Relaxed structures from a DFT study of these cases:
- a 2-atom Pd cluster on α-cristobalite SiO2(101) with 4.9 single silanols per nm²
- a single Pd adatom on α-cristobalite SiO2(101) with 4.9 single silanols per nm²
- a 3-atom Pd cluster on α-cristobalite SiO2(101) with 4.9 single silanols per nm²
- a 4-atom Pd cluster on α-cristobalite SiO2(101) with 4.9 single silanols per nm²
- a 5-atom Pd cluster on α-cristobalite SiO2(101) with 4.9 single silanols per nm²
- a 6-atom Pd cluster on α-cristobalite SiO2(101) with 4.9 single silanols per nm²

They can include metastable forms and reference structures, such as a clean host or a free molecule. Learned potentials proposed many of the starting structures, and made any amorphous part.

A slab (H16O64PdSi32), relaxed in r2SCAN+rVV10 with the first 40 atoms held:
113
Lattice="12.8567 0 0 -2.0524 12.6918 0 0 0 26.8" pbc="T T F"
H 7.08 2.814 2
H 3.353 5.987 2
H -0.375 9.16 2
H 8.755 12.333 2
H 1.73 0.184 2.474
H 10.859 3.357 2.474
H 7.132 6.53 2.474
H 3.405 9.703 2.474
O 5.86 1.102 3.332
O 2.133 4.275 3.332
O 11.262 7.448 3.332
O 7.535 10.621 3.332
Si 6.589 2.542 3.355
Si 2.862 5.715 3.355
Si -0.866 8.888 3.355
Si 8.264 12.061 3.355
Si 2.254 0.294 3.843
O 9.267 0.518 3.774
Si 11.383 3.467 3.843
O 5.539 3.691 3.774
Si 7.656 6.64 3.843
O 1.812 6.864 3.774
Si 3.929 9.813 3.843
O 10.941 10.037 3.774
O 0 2.816 3.898
O 9.129 5.989 3.898
O 5.402 9.162 3.898
O 1.675 12.335 3.898
Si 5.232 0.017 4.345
O 2.383 1.84 4.29
Si 1.505 3.19 4.345
O 11.512 5.013 4.29
Si 10.634 6.363 4.345
O 7.785 8.186 4.29
Si 6.907 9.536 4.345
O 4.058 11.359 4.29
O 7.806 2.578 4.414
O 4.078 5.75 4.414
O 0.351 8.923 4.414
O 9.48 12.096 4.414
Si 9.107 1.723 4.849
Si 5.373 4.879 4.842
Si 10.783 11.242 4.845
O 10.406 2.679 4.86
O 6.673 5.842 4.863
Si 1.651 8.066 4.858
O 2.955 9.019 4.863
O -0.774 12.198 4.859
O 5.262 0.667 5.822
O 1.542 3.87 5.805
O 10.606 7.008 5.829
O 6.909 10.136 5.848
O 5.175 4.151 6.27
O 10.609 10.679 6.341
O 8.943 1.161 6.355
O 1.471 7.52 6.371
O 0 2.312 7.218
Si 0.846 3.688 7.242
Si 4.589 0.46 7.267
Si 9.965 6.901 7.308
Si 6.279 10.035 7.327
O 1.746 11.741 7.257
O 9.114 5.523 7.387
O 5.37 8.699 7.455
O 3.578 1.677 7.59
O -0.125 4.933 7.554
O 9.04 8.177 7.639
O 5.327 11.318 7.583
Si 5.64 4.492 7.779
O 5.699 6.1 7.823
Si 9.428 1.467 7.87
Si 1.922 7.751 7.912
Si -1.766 11.001 7.853
O 7.111 3.894 8.075
O -0.322 10.342 8.135
O -1.598 12.586 8.114
O 10.88 0.837 8.168
O 9.546 3.051 8.155
O 3.379 7.129 8.202
Si 12.434 1.227 8.347
Si 4.953 7.418 8.331
O 2.053 9.322 8.271
O 5.738 0.479 8.41
O 2 3.661 8.376
Si 8.622 4.358 8.387
O 11.159 6.881 8.394
Si 1.223 10.7 8.387
O 7.425 10.037 8.457
Si 3.324 2.804 8.727
Si -0.398 5.999 8.745
Si 5.072 12.411 8.747
O 4.59 3.813 8.805
Si 8.816 9.27 8.834
O 10 10.37 8.84
O 8.349 0.766 8.856
O 0.869 6.998 8.877
O -0.157 1.857 9.824
O 5.424 7.579 9.907
O 1.436 11.375 9.857
O 8.774 4.795 9.972
H 0.755 1.817 10.143
O -0.768 5.224 10.126
O 2.976 2.095 10.151
Pd 7.16 6.217 10.235
O 4.847 11.669 10.185
H -0.365 4.365 10.291
H 9.658 5.026 10.293
H 5.424 8.444 10.325
O 8.784 8.668 10.319
H 2.301 11.255 10.262
H 3.408 1.258 10.352
H 8.284 7.797 10.424
H 5.557 11.745 10.826

A slab (H16O64PdSi32), relaxed in r2SCAN+rVV10 with the first 40 atoms held:
113
Lattice="12.8567 0 0 -2.0524 12.6918 0 0 0 26.8" pbc="T T F"
H 7.08 2.814 2
H 3.353 5.987 2
H -0.375 9.16 2
H 8.755 12.333 2
H 1.73 0.184 2.474
H 10.859 3.357 2.474
H 7.132 6.53 2.474
H 3.405 9.703 2.474
O 5.86 1.102 3.332
O 2.133 4.275 3.332
O 11.262 7.448 3.332
O 7.535 10.621 3.332
Si 6.589 2.542 3.355
Si 2.862 5.715 3.355
Si -0.866 8.888 3.355
Si 8.264 12.061 3.355
Si 2.254 0.294 3.843
O 9.267 0.518 3.774
Si 11.383 3.467 3.843
O 5.539 3.691 3.774
Si 7.656 6.64 3.843
O 1.812 6.864 3.774
Si 3.929 9.813 3.843
O 10.941 10.037 3.774
O 0 2.816 3.898
O 9.129 5.989 3.898
O 5.402 9.162 3.898
O 1.675 12.335 3.898
Si 5.232 0.017 4.345
O 2.383 1.84 4.29
Si 1.505 3.19 4.345
O 11.512 5.013 4.29
Si 10.634 6.363 4.345
O 7.785 8.186 4.29
Si 6.907 9.536 4.345
O 4.058 11.359 4.29
O 7.806 2.578 4.414
O 4.078 5.75 4.414
O 0.351 8.923 4.414
O 9.48 12.096 4.414
Si 9.109 1.723 4.845
Si 5.378 4.891 4.849
Si 1.648 8.062 4.848
O 10.408 2.679 4.862
O 6.677 5.851 4.863
O 2.952 9.017 4.866
Si 10.781 11.238 4.856
O -0.775 12.195 4.862
O 5.251 0.658 5.824
O 1.538 3.849 5.816
O 10.671 7.024 5.814
O 6.863 10.152 5.843
O 8.95 1.149 6.345
O 5.206 4.291 6.34
O 1.436 7.439 6.322
O 10.6 10.676 6.361
O 0.102 2.195 7.241
O 9.133 5.45 7.227
Si 4.582 0.451 7.273
Si 0.87 3.62 7.26
Si 9.979 6.829 7.251
Si 6.264 10.021 7.342
O 1.746 11.732 7.298
O 5.454 8.616 7.432
O 3.574 1.675 7.584
O -0.162 4.818 7.586
O 9.009 8.074 7.565
O 5.327 11.312 7.645
Si 1.923 7.673 7.846
Si 9.457 1.453 7.852
Si 5.69 4.531 7.866
Si -1.753 10.895 7.89
O 9.6 3.033 8.137
O 7.16 3.926 8.139
O 3.391 7.039 8.073
O 2.071 9.243 8.149
O -0.288 10.275 8.123
O 10.899 0.803 8.151
O 5.808 6.113 8.178
O -1.635 12.466 8.247
Si 8.7 4.357 8.346
O 5.746 0.512 8.397
Si 12.455 1.154 8.381
O 2.03 3.657 8.39
O 11.132 6.8 8.388
Si 4.912 7.436 8.395
O 7.496 10.067 8.383
Si 1.266 10.62 8.384
Si 3.352 2.792 8.738
Si -0.403 5.936 8.736
Si 8.778 9.161 8.748
O 8.371 0.782 8.844
O 4.632 3.779 8.832
O 0.872 6.927 8.827
Si 5.069 12.454 8.765
O 10.067 10.131 8.868
O -0.166 1.829 9.845
O 8.94 4.979 9.831
O 1.548 11.176 9.882
O 5.031 7.808 10.003
H 9.854 4.958 10.147
O -0.763 5.21 10.149
O 8.414 8.403 10.139
H 0.74 1.781 10.183
O 2.998 2.075 10.157
H -0.349 4.36 10.335
H 8.893 7.595 10.346
Pd 4.68 9.892 10.296
H 2.36 10.803 10.285
O 4.846 11.995 10.344
H 3.499 1.293 10.411
H 5.921 7.732 10.377
H 5.606 12.134 10.922

A slab (H16O64PdSi32), relaxed in r2SCAN+rVV10 with the first 40 atoms held:
113
Lattice="12.8567 0 0 -2.0524 12.6918 0 0 0 26.8" pbc="T T F"
H 7.08 2.814 2
H 3.353 5.987 2
H -0.375 9.16 2
H 8.755 12.333 2
H 1.73 0.184 2.474
H 10.859 3.357 2.474
H 7.132 6.53 2.474
H 3.405 9.703 2.474
O 5.86 1.102 3.332
O 2.133 4.275 3.332
O 11.262 7.448 3.332
O 7.535 10.621 3.332
Si 6.589 2.542 3.355
Si 2.862 5.715 3.355
Si -0.866 8.888 3.355
Si 8.264 12.061 3.355
Si 2.254 0.294 3.843
O 9.267 0.518 3.774
Si 11.383 3.467 3.843
O 5.539 3.691 3.774
Si 7.656 6.64 3.843
O 1.812 6.864 3.774
Si 3.929 9.813 3.843
O 10.941 10.037 3.774
O 0 2.816 3.898
O 9.129 5.989 3.898
O 5.402 9.162 3.898
O 1.675 12.335 3.898
Si 5.232 0.017 4.345
O 2.383 1.84 4.29
Si 1.505 3.19 4.345
O 11.512 5.013 4.29
Si 10.634 6.363 4.345
O 7.785 8.186 4.29
Si 6.907 9.536 4.345
O 4.058 11.359 4.29
O 7.806 2.578 4.414
O 4.078 5.75 4.414
O 0.351 8.923 4.414
O 9.48 12.096 4.414
Si 5.381 4.894 4.845
Si 1.651 8.064 4.85
Si 10.776 11.235 4.847
Si 9.106 1.718 4.855
O 10.408 2.676 4.864
O 6.68 5.852 4.863
O 2.95 9.024 4.864
O -0.775 12.19 4.867
O 5.194 0.629 5.844
O 1.53 3.835 5.823
O 10.668 7.023 5.817
O 6.939 10.194 5.817
O 5.223 4.31 6.341
O 1.477 7.465 6.341
O 10.56 10.614 6.321
O 8.926 1.151 6.356
O 9.241 5.371 7.247
Si 4.606 0.496 7.348
O 0.101 2.204 7.296
Si 0.873 3.62 7.276
Si 10.011 6.793 7.266
O 5.421 8.623 7.253
Si 6.263 10.003 7.264
O 1.755 11.777 7.445
O 3.663 1.784 7.647
O -0.143 4.835 7.596
O 8.982 7.991 7.602
O 5.297 11.248 7.59
Si 5.746 4.612 7.842
Si 11.072 10.841 7.838
Si 9.454 1.375 7.875
Si 1.977 7.694 7.863
O -0.317 10.199 8.036
O 10.917 0.745 8.092
O 7.188 3.954 8.128
O 5.894 6.192 8.118
O 3.446 7.078 8.118
O -1.628 12.409 8.149
O 9.58 2.946 8.225
O 2.102 9.273 8.188
Si 4.985 7.508 8.348
O 5.842 0.556 8.384
Si 12.468 1.091 8.375
O 2.039 3.684 8.398
Si 8.741 4.314 8.374
O 11.175 6.826 8.392
O 7.426 9.98 8.392
Si 1.198 10.594 8.395
Si -0.361 5.96 8.744
Si 8.747 9.117 8.744
Si 3.414 2.928 8.765
O 4.666 3.945 8.844
O 0.923 6.942 8.835
O 10.03 10.1 8.831
Si 5.076 12.353 8.759
O 8.424 0.623 8.869
O 8.963 4.965 9.849
O 5.204 8.09 9.849
O -0.129 1.646 9.878
O 1.275 10.95 10.008
H 9.864 4.914 10.197
O -0.714 5.254 10.169
H 6.116 8.088 10.171
O 8.385 8.415 10.169
O 4.72 11.632 10.171
Pd 3.027 0.348 10.293
H 0.673 1.27 10.294
O 3.195 2.455 10.34
H -0.204 4.48 10.43
H 8.857 7.611 10.408
H 2.139 10.818 10.423
H 5.303 10.933 10.479
H 3.949 2.608 10.921

A slab (H16O64PdSi32), relaxed in PBEsol with the first 40 atoms held:
113
Lattice="12.8567 0 0 -2.0524 12.6918 0 0 0 26.8" pbc="T T F"
H 7.08 2.814 2
H 3.353 5.987 2
H -0.375 9.16 2
H 8.755 12.333 2
H 1.73 0.184 2.474
H 10.859 3.357 2.474
H 7.132 6.53 2.474
H 3.405 9.703 2.474
O 5.86 1.102 3.332
O 2.133 4.275 3.332
O 11.262 7.448 3.332
O 7.535 10.621 3.332
Si 6.589 2.542 3.355
Si 2.862 5.715 3.355
Si -0.866 8.888 3.355
Si 8.264 12.061 3.355
Si 2.254 0.294 3.843
O 9.267 0.518 3.774
Si 11.383 3.467 3.843
O 5.539 3.691 3.774
Si 7.656 6.64 3.843
O 1.812 6.864 3.774
Si 3.929 9.813 3.843
O 10.941 10.037 3.774
O 0 2.816 3.898
O 9.129 5.989 3.898
O 5.402 9.162 3.898
O 1.675 12.335 3.898
Si 5.232 0.017 4.345
O 2.383 1.84 4.29
Si 1.505 3.19 4.345
O 11.512 5.013 4.29
Si 10.634 6.363 4.345
O 7.785 8.186 4.29
Si 6.907 9.536 4.345
O 4.058 11.359 4.29
O 7.806 2.578 4.414
O 4.078 5.75 4.414
O 0.351 8.923 4.414
O 9.48 12.096 4.414
Si 9.108 1.717 4.87
O 10.414 2.677 4.879
Si 5.382 4.893 4.867
O 6.686 5.851 4.88
Si 1.653 8.063 4.867
O 2.959 9.021 4.881
Si 10.779 11.236 4.871
O -0.769 12.191 4.88
O 5.25 0.623 5.849
O 1.531 3.83 5.832
O 10.669 7.01 5.827
O 6.919 10.188 5.823
O 8.927 1.17 6.387
O 5.2 4.353 6.39
O 1.473 7.485 6.379
O 10.569 10.683 6.388
O 9.176 5.347 7.231
Si 4.578 0.391 7.303
O 0.082 2.143 7.254
Si 0.854 3.574 7.276
Si 9.972 6.764 7.26
O 5.38 8.625 7.266
Si 6.216 10.035 7.27
O 1.647 11.711 7.289
O 5.275 11.32 7.535
O 3.611 1.665 7.606
O -0.185 4.78 7.593
O 8.944 7.977 7.566
Si 9.367 1.382 7.941
Si 5.643 4.594 7.938
Si 1.893 7.711 7.936
Si 11.016 10.868 7.945
O 10.849 0.793 8.227
O -0.373 10.246 8.207
O 9.481 2.956 8.328
O 7.113 3.999 8.253
O 5.762 6.18 8.296
O 3.376 7.135 8.263
O 2.001 9.277 8.313
Si 12.406 1.151 8.441
O 2.009 3.625 8.415
Si 8.678 4.355 8.431
O 11.124 6.79 8.405
Si 4.922 7.558 8.398
O 7.407 10.001 8.375
Si 1.171 10.663 8.445
O -1.716 12.429 8.362
O 5.688 0.356 8.477
Si 8.683 9.077 8.734
Si 3.344 2.765 8.77
Si -0.426 5.89 8.757
O 8.329 0.606 8.907
O 4.584 3.812 8.89
O 0.85 6.889 8.876
O 9.97 10.053 8.894
Si 5.004 12.249 8.902
O -0.173 1.888 9.882
O 8.97 5.097 9.867
O 5.278 8.246 9.884
O 1.416 11.319 9.924
H 9.915 5.07 10.142
H 6.249 8.188 10.101
O 8.218 8.283 10.103
H 0.765 1.854 10.173
O 2.972 2.024 10.184
O -0.824 5.135 10.158
H 8.571 7.375 10.212
H 3.386 1.155 10.343
H -0.496 4.22 10.263
Pd 4.865 10.297 10.275
H 2.291 11.088 10.309
O 4.68 12.294 10.638
H 5.478 12.531 11.149

A slab (H16O64PdSi32), relaxed in rev-vdW-DF2 with the first 40 atoms held:
113
Lattice="12.8567 0 0 -2.0524 12.6918 0 0 0 26.8" pbc="T T F"
H 7.08 2.814 2
H 3.353 5.987 2
H -0.375 9.16 2
H 8.755 12.333 2
H 1.73 0.184 2.474
H 10.859 3.357 2.474
H 7.132 6.53 2.474
H 3.405 9.703 2.474
O 5.86 1.102 3.332
O 2.133 4.275 3.332
O 11.262 7.448 3.332
O 7.535 10.621 3.332
Si 6.589 2.542 3.355
Si 2.862 5.715 3.355
Si -0.866 8.888 3.355
Si 8.264 12.061 3.355
Si 2.254 0.294 3.843
O 9.267 0.518 3.774
Si 11.383 3.467 3.843
O 5.539 3.691 3.774
Si 7.656 6.64 3.843
O 1.812 6.864 3.774
Si 3.929 9.813 3.843
O 10.941 10.037 3.774
O 0 2.816 3.898
O 9.129 5.989 3.898
O 5.402 9.162 3.898
O 1.675 12.335 3.898
Si 5.232 0.017 4.345
O 2.383 1.84 4.29
Si 1.505 3.19 4.345
O 11.512 5.013 4.29
Si 10.634 6.363 4.345
O 7.785 8.186 4.29
Si 6.907 9.536 4.345
O 4.058 11.359 4.29
O 7.806 2.578 4.414
O 4.078 5.75 4.414
O 0.351 8.923 4.414
O 9.48 12.096 4.414
Si 9.11 1.719 4.864
O 10.416 2.68 4.889
Si 5.379 4.887 4.869
O 6.685 5.852 4.89
Si 1.648 8.057 4.867
O 2.96 9.018 4.893
Si 10.781 11.234 4.876
O -0.766 12.194 4.889
O 5.253 0.66 5.838
O 1.539 3.853 5.828
O 10.674 7.029 5.825
O 6.867 10.16 5.853
O 1.427 7.424 6.348
O 8.939 1.138 6.372
O 5.195 4.282 6.368
O 10.58 10.665 6.387
O 9.143 5.422 7.245
Si 4.576 0.439 7.292
O 0.114 2.167 7.261
Si 0.868 3.61 7.279
Si 9.977 6.821 7.269
O 1.747 11.705 7.313
O 5.46 8.591 7.438
Si 6.26 10.014 7.358
O 3.549 1.661 7.604
O -0.188 4.802 7.604
O 8.981 8.059 7.583
O 5.298 11.3 7.663
Si 9.467 1.426 7.887
Si 5.699 4.507 7.904
Si 1.931 7.645 7.882
Si -1.751 10.865 7.924
O 3.404 6.99 8.099
O -0.285 10.213 8.129
O 10.911 0.749 8.173
O 9.638 3.01 8.192
O 7.172 3.876 8.163
O 5.844 6.094 8.235
O 2.103 9.22 8.198
O -1.598 12.439 8.303
O 5.735 0.518 8.436
Si 12.469 1.128 8.421
O 2.029 3.672 8.423
Si 8.714 4.335 8.385
O 11.131 6.815 8.42
Si 4.926 7.419 8.432
O 7.49 10.078 8.418
Si 1.267 10.594 8.417
Si 3.341 2.776 8.777
Si -0.414 5.918 8.774
Si 8.762 9.142 8.787
Si 5.058 12.436 8.809
O 8.378 0.757 8.895
O 4.64 3.753 8.887
O 0.882 6.897 8.88
O 10.069 10.102 8.921
O -0.167 1.823 9.892
O 8.94 4.976 9.877
O 1.519 11.167 9.926
O 5.043 7.811 10.049
H 0.749 1.775 10.235
O 2.962 2.05 10.2
H 9.865 4.951 10.199
O -0.801 5.18 10.189
O 8.374 8.368 10.179
H 2.331 10.78 10.347
H 3.444 1.239 10.44
H -0.404 4.307 10.36
H 8.835 7.532 10.367
H 5.947 7.736 10.421
Pd 4.669 9.889 10.38
O 4.825 11.994 10.408
H 5.595 12.142 10.986

A slab (H16O64Pd2Si32, net moment 2 μB), relaxed in r2SCAN+rVV10 with the first 40 atoms held:
114
Lattice="12.8567 0 0 -2.0524 12.6918 0 0 0 26.8" pbc="T T F"
H 7.08 2.814 2
H 3.353 5.987 2
H -0.375 9.16 2
H 8.755 12.333 2
H 1.73 0.184 2.474
H 10.859 3.357 2.474
H 7.132 6.53 2.474
H 3.405 9.703 2.474
O 5.86 1.102 3.332
O 2.133 4.275 3.332
O 11.262 7.448 3.332
O 7.535 10.621 3.332
Si 6.589 2.542 3.355
Si 2.862 5.715 3.355
Si -0.866 8.888 3.355
Si 8.264 12.061 3.355
Si 2.254 0.294 3.843
O 9.267 0.518 3.774
Si 11.383 3.467 3.843
O 5.539 3.691 3.774
Si 7.656 6.64 3.843
O 1.812 6.864 3.774
Si 3.929 9.813 3.843
O 10.941 10.037 3.774
O 0 2.816 3.898
O 9.129 5.989 3.898
O 5.402 9.162 3.898
O 1.675 12.335 3.898
Si 5.232 0.017 4.345
O 2.383 1.84 4.29
Si 1.505 3.19 4.345
O 11.512 5.013 4.29
Si 10.634 6.363 4.345
O 7.785 8.186 4.29
Si 6.907 9.536 4.345
O 4.058 11.359 4.29
O 7.806 2.578 4.414
O 4.078 5.75 4.414
O 0.351 8.923 4.414
O 9.48 12.096 4.414
Si 9.104 1.718 4.852
O 10.409 2.673 4.866
Si 5.379 4.891 4.855
O 6.68 5.849 4.866
Si 1.651 8.067 4.852
O 2.954 9.021 4.865
Si 10.779 11.237 4.854
O -0.776 12.195 4.864
O 5.275 0.664 5.819
O 1.482 3.829 5.834
O 10.656 7.023 5.813
O 6.923 10.169 5.83
O 8.902 1.136 6.344
O 10.595 10.652 6.348
O 5.195 4.314 6.354
O 1.469 7.497 6.355
O 9.247 5.332 7.234
O 1.749 11.695 7.218
Si 4.599 0.411 7.254
Si 0.871 3.61 7.31
Si 9.995 6.768 7.257
O 5.486 8.509 7.272
Si 6.267 9.929 7.281
O 0.118 2.185 7.36
O 3.579 1.621 7.576
O 8.958 7.958 7.599
O 5.251 11.137 7.62
O -0.121 4.815 7.72
Si 9.411 1.336 7.87
Si 5.709 4.511 7.88
Si 1.966 7.733 7.879
Si 11.084 10.857 7.88
O 10.876 0.697 8.068
O 7.186 3.913 8.097
O 3.42 7.082 8.131
O -0.296 10.244 8.11
O 9.558 2.901 8.239
O 2.108 9.297 8.242
O 5.798 6.074 8.268
O -1.648 12.42 8.254
O 5.75 0.431 8.39
Si 12.402 1.087 8.419
O 2.116 3.653 8.371
Si 8.732 4.281 8.365
O 11.163 6.817 8.368
Si 4.97 7.453 8.398
O 7.435 9.956 8.402
Si 1.241 10.654 8.359
Si 3.403 2.722 8.747
Si 8.754 9.084 8.75
O 8.355 0.572 8.831
O 4.692 3.692 8.841
Si -0.382 5.99 8.819
O 10.039 10.065 8.828
Si 5.026 12.274 8.756
O 0.906 6.984 8.852
O 8.946 4.952 9.832
O 1.451 11.35 9.819
O 12.49 1.669 9.925
O 5.178 8.111 9.87
O 3.027 1.998 10.15
H 9.826 4.867 10.223
Pd 2.214 5.096 10.233
H 6.066 8.037 10.242
O 8.408 8.375 10.173
H 2.338 11.271 10.194
O 4.666 11.586 10.186
H 3.318 1.088 10.285
H 0.503 1.83 10.306
O -0.784 5.426 10.287
H 8.868 7.559 10.393
H 5.158 10.804 10.451
H -0.027 5.235 10.883
Pd 2.118 6.368 12.322

A slab (H16O64Pd2Si32), relaxed in r2SCAN+rVV10 with the first 40 atoms held:
114
Lattice="12.8567 0 0 -2.0524 12.6918 0 0 0 26.8" pbc="T T F"
H 7.08 2.814 2
H 3.353 5.987 2
H -0.375 9.16 2
H 8.755 12.333 2
H 1.73 0.184 2.474
H 10.859 3.357 2.474
H 7.132 6.53 2.474
H 3.405 9.703 2.474
O 5.86 1.102 3.332
O 2.133 4.275 3.332
O 11.262 7.448 3.332
O 7.535 10.621 3.332
Si 6.589 2.542 3.355
Si 2.862 5.715 3.355
Si -0.866 8.888 3.355
Si 8.264 12.061 3.355
Si 2.254 0.294 3.843
O 9.267 0.518 3.774
Si 11.383 3.467 3.843
O 5.539 3.691 3.774
Si 7.656 6.64 3.843
O 1.812 6.864 3.774
Si 3.929 9.813 3.843
O 10.941 10.037 3.774
O 0 2.816 3.898
O 9.129 5.989 3.898
O 5.402 9.162 3.898
O 1.675 12.335 3.898
Si 5.232 0.017 4.345
O 2.383 1.84 4.29
Si 1.505 3.19 4.345
O 11.512 5.013 4.29
Si 10.634 6.363 4.345
O 7.785 8.186 4.29
Si 6.907 9.536 4.345
O 4.058 11.359 4.29
O 7.806 2.578 4.414
O 4.078 5.75 4.414
O 0.351 8.923 4.414
O 9.48 12.096 4.414
Si 9.11 1.723 4.848
Si 5.378 4.888 4.848
Si 10.773 11.238 4.847
O 10.409 2.68 4.86
O 6.676 5.85 4.861
Si 1.652 8.061 4.856
O 2.949 9.027 4.866
O -0.772 12.183 4.868
O 5.212 0.62 5.838
O 1.56 3.859 5.811
O 10.698 7.038 5.805
O 6.87 10.171 5.837
O 5.216 4.249 6.323
O 10.498 10.679 6.336
O 8.965 1.158 6.351
O 1.508 7.456 6.35
O 0.247 2.141 7.248
O 9.2 5.417 7.186
Si 10.023 6.805 7.242
Si 4.671 0.5 7.348
Si 0.937 3.603 7.27
Si 6.308 10.038 7.348
O 5.49 8.646 7.457
O 1.809 11.796 7.534
O -0.139 4.762 7.607
O 9.028 8.026 7.574
O 3.656 1.716 7.66
O 5.371 11.292 7.737
Si 9.531 1.447 7.844
Si 5.746 4.541 7.826
O -0.288 10.191 7.846
Si 11.095 10.844 7.827
Si 1.978 7.661 7.889
O 5.873 6.131 8.035
O 10.99 0.803 8.065
O 9.668 3.027 8.144
O 7.213 3.921 8.088
O 3.456 7.069 8.166
O 2.039 9.234 8.246
O 5.942 0.669 8.331
Si 8.751 4.343 8.317
O -1.584 12.392 8.251
Si 12.539 1.107 8.365
O 2.098 3.698 8.393
O 11.184 6.782 8.37
Si 5.008 7.441 8.418
O 7.553 10.056 8.38
Si 1.184 10.584 8.384
Si -0.367 5.9 8.738
Si 8.812 9.122 8.745
Si 3.426 2.861 8.784
O 0.921 6.876 8.833
Si 5.168 12.485 8.821
O 8.508 0.76 8.872
O 4.702 3.85 8.852
O 10.134 10.054 8.866
O -0.11 1.766 9.839
O 8.967 5.01 9.789
O 5.337 7.695 10.014
O 0.952 11.049 9.978
H 9.862 4.94 10.149
O 8.413 8.361 10.132
H 0.786 1.73 10.2
O 3.068 2.198 10.228
O -0.746 5.207 10.163
H 6.259 7.887 10.249
H 8.816 7.501 10.296
H -0.315 4.376 10.388
Pd 2.902 11.631 10.434
O 4.97 11.982 10.372
Pd 4.026 9.348 10.455
H 5.019 10.903 10.488
H 3.683 1.559 10.609
H 0.641 10.362 10.581

A slab (H16O64Pd2Si32), relaxed in r2SCAN+rVV10 with the first 40 atoms held:
114
Lattice="12.8567 0 0 -2.0524 12.6918 0 0 0 26.8" pbc="T T F"
H 7.08 2.814 2
H 3.353 5.987 2
H -0.375 9.16 2
H 8.755 12.333 2
H 1.73 0.184 2.474
H 10.859 3.357 2.474
H 7.132 6.53 2.474
H 3.405 9.703 2.474
O 5.86 1.102 3.332
O 2.133 4.275 3.332
O 11.262 7.448 3.332
O 7.535 10.621 3.332
Si 6.589 2.542 3.355
Si 2.862 5.715 3.355
Si -0.866 8.888 3.355
Si 8.264 12.061 3.355
Si 2.254 0.294 3.843
O 9.267 0.518 3.774
Si 11.383 3.467 3.843
O 5.539 3.691 3.774
Si 7.656 6.64 3.843
O 1.812 6.864 3.774
Si 3.929 9.813 3.843
O 10.941 10.037 3.774
O 0 2.816 3.898
O 9.129 5.989 3.898
O 5.402 9.162 3.898
O 1.675 12.335 3.898
Si 5.232 0.017 4.345
O 2.383 1.84 4.29
Si 1.505 3.19 4.345
O 11.512 5.013 4.29
Si 10.634 6.363 4.345
O 7.785 8.186 4.29
Si 6.907 9.536 4.345
O 4.058 11.359 4.29
O 7.806 2.578 4.414
O 4.078 5.75 4.414
O 0.351 8.923 4.414
O 9.48 12.096 4.414
Si 1.642 8.064 4.845
Si 10.781 11.238 4.849
Si 9.108 1.722 4.852
O 10.409 2.677 4.862
Si 5.378 4.891 4.856
O 6.678 5.851 4.864
O 2.954 9.011 4.869
O -0.772 12.192 4.864
O 5.282 0.65 5.829
O 1.561 3.847 5.814
O 10.673 7.029 5.814
O 6.876 10.114 5.852
O 1.356 7.484 6.322
O 10.587 10.667 6.347
O 8.955 1.16 6.361
O 5.21 4.307 6.354
O 0.199 2.112 7.206
O 9.261 5.345 7.21
Si 4.675 0.37 7.294
Si 0.935 3.551 7.264
Si 10.059 6.749 7.273
O 1.926 11.606 7.284
Si 6.368 9.937 7.377
O 5.589 8.528 7.541
O -0.122 4.707 7.636
O 3.611 1.528 7.654
O 9.047 7.933 7.69
O 5.405 11.194 7.719
O 3.439 6.961 7.791
Si 1.961 7.603 7.812
Si -1.671 10.852 7.841
Si 9.51 1.396 7.866
Si 5.723 4.479 7.883
O -0.198 10.217 7.947
O 10.97 0.749 8.083
O 7.214 3.891 8.078
O 9.637 2.961 8.233
O -1.551 12.408 8.248
Si 8.748 4.304 8.345
O 5.809 6.036 8.305
O 2.133 9.146 8.27
O 7.667 10.036 8.335
O 5.852 0.45 8.404
Si 12.522 1.091 8.351
O 2.113 3.581 8.372
O 11.246 6.746 8.368
Si 4.88 7.352 8.403
Si 1.326 10.543 8.355
Si 3.406 2.694 8.763
O 4.709 3.647 8.832
Si -0.323 5.855 8.761
O 0.988 6.802 8.826
Si 8.915 9.119 8.781
Si 5.154 12.368 8.801
O 8.47 0.671 8.871
O 10.218 10.058 8.858
O -0.128 1.779 9.812
O 8.927 5.003 9.807
O 1.44 11.178 9.848
O 4.616 7.701 9.988
H 0.769 1.728 10.173
O 3.021 2.03 10.2
H 9.818 4.967 10.182
O -0.705 5.18 10.191
Pd 4.362 9.795 10.242
H 8.668 7.496 10.317
O 8.716 8.46 10.276
H -0.309 4.328 10.403
H 2.143 10.802 10.408
O 4.892 11.85 10.356
H 3.481 1.227 10.461
H 5.513 7.913 10.507
H 5.705 11.625 10.857
Pd 6.742 9.277 11.026
